Relaxed surfaces of Ti3Mo2Tc2 (I4/mmm)

Miller indices refer to the conventional cell with roughly a = 3.1 Å, c = 21.9 Å. A slab's termination, or an adsorbate's site, needn't be the most stable one. Unless it was free, the lattice is the bulk crystal's, which may come from another functional.

A (001) slab (2 Mo, 2 Tc and 3 Ti atoms), relaxed in r2SCAN with the first 3 atoms held:
7
Lattice="3.1181 0 0 0 3.1181 0 0 0 23.9058" pbc="T T F"
Ti 0 0 10.376
Tc 1.559 1.559 11.93
Ti 0 0 13.401
Ti 0 0 7.428
Tc 1.559 1.559 8.738
Mo 1.559 1.559 15.119
Mo 0 0 16.452

A (107) slab (10 Mo, 10 Tc and 15 Ti atoms), relaxed in r2SCAN:
35
Lattice="3.1181 0 0 -1.5591 15.4378 0 0 0 23.6547" pbc="T T F"
Ti 0 2.029 7.424
Mo 1.559 4.561 7.445
Mo 0 6.527 7.389
Tc 1.559 0.016 7.478
Ti 1.559 8.922 7.521
Tc 0 11.013 7.464
Ti 1.559 13.147 7.572
Mo 0 4.395 9.547
Mo 1.559 2.224 9.626
Tc 0 8.832 9.604
Tc 0 13.198 9.626
Ti 1.559 15.369 9.595
Ti 1.559 6.673 9.67
Ti 1.559 10.998 9.683
Mo 0 2.182 11.762
Tc 0 6.636 11.806
Ti 1.559 8.825 11.827
Tc 0 11.014 11.849
Ti 1.559 13.165 11.793
Mo 1.559 0.03 11.892
Ti 1.559 4.485 11.861
Tc 0 4.451 14.029
Ti 1.559 6.652 13.971
Ti 1.559 10.977 13.984
Mo 1.559 15.426 14.028
Ti 1.559 2.281 14.059
Tc 0 8.818 14.051
Mo 0 13.254 14.108
Ti 1.559 4.502 16.082
Ti 1.559 8.728 16.133
Ti 1.56 0.183 16.231
Tc 0 2.196 16.177
Tc 0 6.637 16.191
Mo 1.56 13.089 16.21
Mo 0 11.122 16.266

A (110) slab (10 Mo, 10 Tc and 15 Ti atoms), relaxed in r2SCAN:
35
Lattice="4.4097 0 0 -2.2049 10.9188 0 0 0 23.5194" pbc="T T F"
Tc 2.205 1.556 7.402
Ti 0 3.02 7.427
Mo 2.205 4.769 7.383
Mo 0 6.15 7.383
Ti 2.205 7.899 7.427
Tc 0 9.362 7.402
Ti 0 0 7.506
Mo 0 4.73 9.534
Mo 2.205 6.189 9.534
Ti 2.205 0 9.591
Tc 0 1.558 9.553
Ti 2.205 3.036 9.557
Ti 0 7.883 9.557
Tc 2.205 9.361 9.553
Ti 0 0 11.76
Tc 2.205 1.565 11.76
Ti 0 3.037 11.76
Mo 2.205 4.741 11.76
Mo 0 6.178 11.76
Ti 2.205 7.882 11.76
Tc 0 9.354 11.76
Ti 2.205 0 13.928
Tc 0 1.558 13.966
Ti 2.205 3.036 13.963
Mo 0 4.73 13.986
Mo 2.205 6.189 13.986
Ti 0 7.883 13.963
Tc 2.205 9.361 13.966
Ti 0 0 16.013
Tc 2.205 1.556 16.117
Ti 0 3.02 16.093
Mo 2.205 4.769 16.136
Mo 0 6.15 16.136
Ti 2.205 7.899 16.093
Tc 0 9.362 16.117

A (105) slab (10 Mo, 10 Tc and 15 Ti atoms), relaxed in r2SCAN:
35
Lattice="3.1181 0 0 -1.5591 13.416 0 0 0 26.9576" pbc="T T F"
Mo 0 12.63 7.531
Ti 1.559 10.295 7.779
Tc 0 8.28 8.122
Ti 1.559 6.145 8.536
Tc 0 4.081 8.752
Ti 1.559 2.086 9.087
Mo 1.559 13.022 9.354
Mo 0 10.847 9.883
Ti 1.559 8.563 10.252
Tc 0 6.476 10.63
Ti 1.559 4.351 11.02
Tc 0 2.219 11.201
Ti 1.559 0.114 11.661
Mo 1.559 11.213 11.95
Mo 0 9.088 12.449
Ti 1.559 6.79 12.784
Tc 0 4.687 13.193
Ti 1.559 2.545 13.479
Tc 0 0.403 13.765
Ti 0 11.716 14.174
Mo 1.559 9.418 14.508
Mo 0 7.294 15.007
Ti 1.559 4.976 15.297
Tc 0 2.871 15.757
Ti 1.559 0.739 15.938
Tc 1.559 12.03 16.328
Ti 0 9.943 16.705
Mo 1.559 7.66 17.075
Mo 0 5.484 17.604
Ti 1.559 3.004 17.871
Tc 0 1.009 18.205
Ti 0 12.362 18.422
Tc 1.559 10.226 18.835
Ti 0 8.211 19.178
Mo 1.559 5.876 19.427
